Relaxed crystal structures

Ta3MoNi2 (Fmm2), relaxed in r2SCAN:
{"group": "Fmm2", "cell": {"a": 4.8, "b": 8.743, "c": 8.616}, "sites": [["Mo", "4a", 0, 0, 0.16], ["Ta", "4a", 0, 0, 0.8448], ["Ta", "8c", 0, 0.3406, 0.0049], ["Ni", "8b", 0.25, 0.25, 0.2537]]}

Ta10Mo2Ni3 (Cmmm), relaxed in r2SCAN:
{"group": "Cmmm", "cell": {"a": 5.104, "b": 18.852, "c": 5.072}, "sites": [["Ta", "8n", 0, 0.3636, 0.2489], ["Ta", "4i", 0, 0.0701, 0], ["Ta", "4i", 0, 0.2165, 0], ["Ta", "4h", 0.2505, 0, 0.5], ["Ni", "2b", 0.5, 0, 0], ["Mo", "4j", 0, 0.1343, 0.5], ["Ni", "4f", 0.25, 0.25, 0.5]]}

Ta3NbNi2 (F222), relaxed in r2SCAN:
{"group": "F222", "cell": {"a": 5.031, "b": 8.419, "c": 17.554}, "sites": [["Ni", "8g", 0, 0, 0.1236], ["Ni", "8h", 0.25, 0.25, 0.1262], ["Nb", "8g", 0, 0, 0.4214], ["Ta", "8h", 0.25, 0.25, 0.8295], ["Ta", "8f", 0, 0.1724, 0], ["Ta", "8i", 0.25, 0.0778, 0.25]]}

Ta12Mo2Ni5 (F222), relaxed in r2SCAN:
{"group": "F222", "cell": {"a": 5.003, "b": 8.632, "c": 27.907}, "sites": [["Ni", "4b", 0, 0, 0.5], ["Mo", "8h", 0.25, 0.25, -0.0007], ["Ta", "8g", 0, 0, 0.0491], ["Ta", "16k", 0.0056, 0.3332, 0.0928], ["Ta", "8g", 0, 0, 0.145], ["Ni", "8g", 0, 0, 0.6717], ["Ni", "8h", 0.25, 0.25, 0.6718], ["Ta", "8h", 0.25, 0.25, 0.2004], ["Ta", "8i", 0.25, 0.5792, 0.25]]}

Ta10Mo2Ni7 (Cmmm), relaxed in r2SCAN:
{"group": "Cmmm", "cell": {"a": 4.846, "b": 8.569, "c": 13.586}, "sites": [["Ni", "2b", 0.5, 0, 0], ["Ni", "4e", 0.25, 0.25, 0], ["Mo", "4k", 0, 0, 0.0907], ["Ta", "8n", 0, 0.3362, 0.1718], ["Ta", "4k", 0, 0, 0.2782], ["Ni", "8m", 0.25, 0.25, 0.3367], ["Ta", "4l", 0, 0.5, 0.3972], ["Ta", "4j", 0, 0.1606, 0.5]]}

Ta11Mo2Ni6 (Cmmm), relaxed in r2SCAN:
{"group": "Cmmm", "cell": {"a": 4.908, "b": 8.651, "c": 13.753}, "sites": [["Ta", "2b", 0.5, 0, 0], ["Ni", "4e", 0.25, 0.25, 0], ["Mo", "4k", 0, 0, 0.0905], ["Ta", "8n", 0, 0.3352, 0.1817], ["Ta", "4k", 0, 0, 0.2801], ["Ni", "8m", 0.25, 0.25, 0.3407], ["Ta", "4l", 0, 0.5, 0.3981], ["Ta", "4j", 0, 0.1596, 0.5]]}
